Relaxed crystal structures

Ti5Si4 (P41212), relaxed in r2SCAN:
{"group": "P4_12_12", "cell": {"a": 6.684, "c": 12.157}, "sites": [["Ti", "4a", 0.1713, 0.1713, 0], ["Ti", "8b", 0.0028, 0.3458, 0.2178], ["Ti", "8b", 0.0041, 0.8507, 0.1219], ["Si", "8b", 0.0453, 0.3007, 0.8131], ["Si", "8b", 0.1427, 0.7946, 0.9227]]}

Ti2Ge3 (Cmce), relaxed in r2SCAN:
{"group": "Cmce", "cell": {"a": 5.503, "b": 18.585, "c": 6.561}, "sites": [["Ti", "8e", 0.25, 0.1676, 0.25], ["Ti", "8f", 0, 0.0783, 0.5644], ["Ge", "8e", 0.25, 0.0255, 0.25], ["Ge", "8f", 0, 0.1224, 0.9326], ["Ge", "8f", 0, 0.2239, 0.5723]]}
